Relaxed structures from a DFT study of a free-standing (112) film of 8 cation layers cut from tetragonal (P42/nmc) HfO2; indexed on a 3.6 × 3.6 × 5.2 Å cell, at -3% biaxial strain, bare

They can include metastable forms, forms that only their symmetry keeps from distorting, and reference structures, such as a clean host or a free molecule. Many lattices were held, and may come from another functional. Learned potentials proposed many of the starting structures, and made any amorphous part.

A bulk crystal (HfO2), relaxed in r2SCAN+rVV10 with the lattice of the film's plane held:
{"group": "C2/c", "cell": {"a": 5.076, "b": 4.891, "c": 5.189, "beta": 94.09}, "sites": [["Hf", "4e", 0, 0.2645, 0.25], ["O", "8f", 0.2499, 0.4987, 0.0503]]}

A film (16 Hf and 32 O atoms), relaxed in r2SCAN+rVV10:
48
Lattice="4.8908 0 0 0 6.996 0 0 0 28.5" pbc="T T F"
O 1.641 2.105 7.015
O 3.706 5.534 7.472
O 1.356 5.706 7.691
Hf 2.478 0.466 7.825
Hf 2.481 3.819 7.822
O 3.836 2.197 7.942
Hf 0.011 5.626 9.156
O 1.149 3.674 9.345
O 1.177 0.646 9.459
O 3.596 0.176 9.584
Hf 4.644 2.168 9.736
O 3.551 4.126 9.708
O 0.853 5.568 11.133
O 3.227 2.094 11.152
Hf 2.145 0.405 11.36
Hf 2.254 3.953 11.428
O 0.847 2.349 11.597
O 3.224 5.78 11.826
O 1.067 0.322 13.094
O 3.531 3.702 13.109
Hf 4.688 5.742 13.181
O 1.125 4.157 13.427
O 3.539 0.679 13.499
Hf 0.005 2.188 13.489
Hf 2.435 4.043 15.012
O 3.793 5.551 15.012
O 1.315 2.074 15.076
Hf 2.645 0.492 15.328
O 3.8 2.531 15.395
O 1.372 5.913 15.402
O 4.111 0.454 16.68
O 1.597 3.886 16.905
Hf 0.189 2.28 17.076
Hf 0.297 5.826 17.14
O 1.592 0.663 17.368
O 4.109 4.136 17.356
O 3.781 2.105 18.796
Hf 2.688 4.065 18.769
O 3.737 6.056 18.918
O 1.265 5.587 19.043
O 1.292 2.558 19.155
Hf 2.432 0.605 19.347
O 3.496 4.035 20.561
Hf 4.851 2.412 20.68
Hf 4.854 5.766 20.676
O 1.085 0.527 20.812
O 3.626 0.696 21.031
O 0.802 4.126 21.485

A film (16 Hf and 32 O atoms), relaxed in r2SCAN+rVV10:
48
Lattice="4.8908 0 0 0 6.996 0 0 0 29.3" pbc="T T F"
O 2.939 5.396 6.984
O 0.997 1.798 7.679
O 3.351 2.146 7.793
Hf 2.228 0.119 7.897
Hf 2.192 3.822 7.966
O 0.907 5.561 8.223
O 3.669 6.988 9.212
Hf 4.631 1.93 9.301
O 3.446 4.113 9.592
O 1.03 3.529 9.796
Hf 0.023 5.545 9.989
O 1.131 0.444 10.063
O 3.431 1.889 11.032
Hf 2.482 3.725 11.452
O 1.155 5.366 11.731
O 3.578 5.867 11.678
Hf 2.211 0.452 11.85
O 1.263 2.304 12.271
O 3.728 3.686 13.041
Hf 4.649 5.602 13.441
O 3.565 0.718 13.603
O 1.126 0.174 13.68
Hf 0.054 2.258 13.895
O 0.979 4.16 14.264
O 3.424 5.538 15.03
Hf 2.5 0.444 15.4
O 3.572 2.526 15.616
O 1.121 1.986 15.69
Hf 2.204 4.095 15.853
O 1.282 6.012 16.254
O 3.709 0.397 17.023
Hf 4.656 2.25 17.444
O 1.133 3.83 17.617
O 3.6 4.336 17.562
Hf 0.037 5.973 17.843
O 0.984 0.813 18.263
O 3.571 2.257 19.225
Hf 2.469 4.152 19.305
O 3.475 6.168 19.501
O 1.001 5.585 19.705
Hf 2.186 0.772 19.993
O 1.221 2.71 20.082
O 3.355 4.135 21.07
Hf 4.637 5.878 21.329
Hf 4.677 2.587 21.403
O 0.91 0.554 21.504
O 3.446 0.908 21.613
O 0.493 4.305 22.316

A film (16 Hf and 32 O atoms), relaxed in r2SCAN+rVV10:
48
Lattice="4.8908 0 0 0 6.996 0 0 0 29.7" pbc="T T F"
O 3.02 5.267 6.979
Hf 2.469 0.057 7.825
O 1.164 1.678 7.92
O 3.526 2.167 7.856
Hf 2.309 3.767 8.128
O 1.164 5.66 8.485
O 3.723 6.948 9.281
Hf 4.716 1.907 9.479
O 3.547 4.101 9.722
O 1.107 3.52 9.932
Hf 0.114 5.559 10.176
O 0.994 0.471 10.494
O 3.432 1.866 11.133
Hf 2.563 3.722 11.612
O 3.617 5.863 11.824
O 1.2 5.299 11.937
Hf 2.255 0.456 12.069
O 1.377 2.344 12.531
O 3.823 3.671 13.175
Hf 4.693 5.598 13.613
O 3.636 0.727 13.789
O 1.179 0.162 13.892
Hf 0.123 2.268 14.108
O 0.982 4.183 14.534
O 3.427 5.522 15.164
Hf 2.569 0.441 15.591
O 3.625 2.546 15.808
O 1.192 1.985 15.909
Hf 2.247 4.107 16.085
O 1.378 6.034 16.524
O 3.824 0.364 17.167
Hf 4.701 2.253 17.629
O 3.645 4.408 17.76
O 1.172 3.842 17.876
Hf 0.119 5.983 18.088
O 0.988 0.843 18.565
O 3.439 2.237 19.202
Hf 2.561 4.145 19.522
O 3.553 6.184 19.767
O 1.104 5.606 19.977
Hf 2.271 0.801 20.22
O 1.278 2.757 20.417
O 3.61 4.044 21.214
Hf 4.756 5.939 21.57
O 1.084 0.541 21.845
O 3.613 1.033 21.774
Hf 0.027 2.653 21.874
O 0.575 4.44 22.721
